Relaxed crystal structures

BiHf15N8 (Imm2), relaxed in r2SCAN:
{"group": "Imm2", "cell": {"a": 7.459, "b": 13.12, "c": 7.701}, "sites": [["Bi", "2a", 0, 0, 0], ["Hf", "2a", 0, 0, 0.4001], ["Hf", "2b", 0, 0.5, 0.0031], ["Hf", "2b", 0, 0.5, 0.4109], ["Hf", "4d", 0, 0.2529, 0.012], ["Hf", "4d", 0, 0.2579, 0.4276], ["Hf", "8e", 0.2039, 0.123, 0.7102], ["Hf", "8e", 0.2062, 0.3743, 0.7183], ["N", "2a", 0, 0, 0.6763], ["N", "2b", 0, 0.5, 0.7038], ["N", "4d", 0, 0.1437, 0.2374], ["N", "4d", 0, 0.2488, 0.72], ["N", "4d", 0, 0.3762, 0.21]]}

CrHf15N8 (Imm2), relaxed in r2SCAN:
{"group": "Imm2", "cell": {"a": 7.523, "b": 12.928, "c": 7.465}, "sites": [["Cr", "2a", 0, 0, 0], ["Hf", "2a", 0, 0, 0.4049], ["Hf", "2b", 0, 0.5, 0.4072], ["Hf", "2b", 0, 0.5, 0.9971], ["Hf", "4d", 0, 0.2506, 0.0009], ["Hf", "4d", 0, 0.2508, 0.4085], ["Hf", "8e", 0.2042, 0.1232, 0.709], ["Hf", "8e", 0.2056, 0.3746, 0.6991], ["N", "2a", 0, 0, 0.7146], ["N", "2b", 0, 0.5, 0.7001], ["N", "4d", 0, 0.1213, 0.1995], ["N", "4d", 0, 0.2485, 0.7054], ["N", "4d", 0, 0.3748, 0.2009]]}

Hf15SbN8 (Imm2), relaxed in r2SCAN:
{"group": "Imm2", "cell": {"a": 7.458, "b": 13.104, "c": 7.651}, "sites": [["Hf", "2a", 0, 0, 0], ["Hf", "2a", 0, 0, 0.408], ["Hf", "2b", 0, 0.5, 0.0143], ["Hf", "4d", 0, 0.242, 0.9836], ["Hf", "4d", 0, 0.2472, 0.3991], ["Hf", "8e", 0.2034, 0.3777, 0.6954], ["Hf", "8e", 0.2074, 0.1248, 0.696], ["Sb", "2b", 0, 0.5, 0.4105], ["N", "2a", 0, 0, 0.7076], ["N", "2b", 0, 0.5, 0.7348], ["N", "4d", 0, 0.1238, 0.2008], ["N", "4d", 0, 0.2515, 0.6914], ["N", "4d", 0, 0.3559, 0.174]]}

PdHf15N8 (Imm2), relaxed in r2SCAN:
{"group": "Imm2", "cell": {"a": 7.497, "b": 12.97, "c": 7.546}, "sites": [["Pd", "2a", 0, 0, 0], ["Hf", "2a", 0, 0, 0.3966], ["Hf", "2b", 0, 0.5, 0.4092], ["Hf", "2b", 0, 0.5, 0.9987], ["Hf", "4d", 0, 0.2518, 0.0077], ["Hf", "4d", 0, 0.2554, 0.4172], ["Hf", "8e", 0.2039, 0.1212, 0.7079], ["Hf", "8e", 0.2048, 0.3737, 0.7059], ["N", "2a", 0, 0, 0.703], ["N", "2b", 0, 0.5, 0.7008], ["N", "4d", 0, 0.1289, 0.2157], ["N", "4d", 0, 0.2467, 0.714], ["N", "4d", 0, 0.3742, 0.2034]]}

AlHf15N8 (Imm2), relaxed in r2SCAN:
{"group": "Imm2", "cell": {"a": 7.495, "b": 12.944, "c": 7.496}, "sites": [["Al", "2a", 0, 0, 0], ["Hf", "2a", 0, 0, 0.4152], ["Hf", "2b", 0, 0.5, 0.0015], ["Hf", "2b", 0, 0.5, 0.4117], ["Hf", "4d", 0, 0.2503, 0.0044], ["Hf", "4d", 0, 0.2499, 0.4146], ["Hf", "8e", 0.2046, 0.1234, 0.7127], ["Hf", "8e", 0.2069, 0.3753, 0.7036], ["N", "2a", 0, 0, 0.7161], ["N", "2b", 0, 0.5, 0.7039], ["N", "4d", 0, 0.1216, 0.2067], ["N", "4d", 0, 0.2504, 0.7102], ["N", "4d", 0, 0.3747, 0.2058]]}

FeHf15N8 (Imm2), relaxed in r2SCAN:
{"group": "Imm2", "cell": {"a": 7.515, "b": 12.935, "c": 7.463}, "sites": [["Fe", "2a", 0, 0, 0], ["Hf", "2a", 0, 0, 0.4021], ["Hf", "2b", 0, 0.5, 0.4043], ["Hf", "2b", 0, 0.5, 0.9954], ["Hf", "4d", 0, 0.2512, 0], ["Hf", "4d", 0, 0.2513, 0.4087], ["Hf", "8e", 0.2037, 0.1225, 0.7072], ["Hf", "8e", 0.2067, 0.375, 0.6964], ["N", "2a", 0, 0, 0.7126], ["N", "2b", 0, 0.5, 0.6979], ["N", "4d", 0, 0.1227, 0.1979], ["N", "4d", 0, 0.2486, 0.7053], ["N", "4d", 0, 0.3747, 0.1991]]}

LaHf15N8 (Imm2), relaxed in r2SCAN:
{"group": "Imm2", "cell": {"a": 7.515, "b": 13.135, "c": 7.711}, "sites": [["La", "2a", 0, 0, 0], ["Hf", "2a", 0, 0, 0.4095], ["Hf", "2b", 0, 0.5, 0.0051], ["Hf", "2b", 0, 0.5, 0.4138], ["Hf", "4d", 0, 0.2532, 0.0104], ["Hf", "4d", 0, 0.2562, 0.4211], ["Hf", "8e", 0.2034, 0.3733, 0.7209], ["Hf", "8e", 0.2046, 0.125, 0.6996], ["N", "2a", 0, 0, 0.6872], ["N", "2b", 0, 0.5, 0.7095], ["N", "4d", 0, 0.1351, 0.225], ["N", "4d", 0, 0.2496, 0.7164], ["N", "4d", 0, 0.3759, 0.2113]]}

YHf15N8 (Imm2), relaxed in r2SCAN:
{"group": "Imm2", "cell": {"a": 7.522, "b": 13.071, "c": 7.622}, "sites": [["Y", "2a", 0, 0, 0], ["Hf", "2a", 0, 0, 0.4087], ["Hf", "2b", 0, 0.5, 0.0022], ["Hf", "2b", 0, 0.5, 0.4118], ["Hf", "4d", 0, 0.2517, 0.0048], ["Hf", "4d", 0, 0.2532, 0.4147], ["Hf", "8e", 0.2044, 0.1248, 0.7014], ["Hf", "8e", 0.2039, 0.3739, 0.713], ["N", "2a", 0, 0, 0.6956], ["N", "2b", 0, 0.5, 0.7069], ["N", "4d", 0, 0.1299, 0.2142], ["N", "4d", 0, 0.2498, 0.7101], ["N", "4d", 0, 0.3755, 0.2079]]}

ScHf15N8 (Imm2), relaxed in r2SCAN:
{"group": "Imm2", "cell": {"a": 7.523, "b": 13.006, "c": 7.537}, "sites": [["Sc", "2a", 0, 0, 0], ["Hf", "2a", 0, 0, 0.4071], ["Hf", "2b", 0, 0.5, 0.4084], ["Hf", "2b", 0, 0.5, 0.9985], ["Hf", "4d", 0, 0.2508, 0.0008], ["Hf", "4d", 0, 0.251, 0.4099], ["Hf", "8e", 0.2044, 0.1241, 0.7032], ["Hf", "8e", 0.2051, 0.3745, 0.7046], ["N", "2a", 0, 0, 0.7041], ["N", "2b", 0, 0.5, 0.7026], ["N", "4d", 0, 0.1254, 0.204], ["N", "4d", 0, 0.2497, 0.7057], ["N", "4d", 0, 0.3752, 0.2037]]}
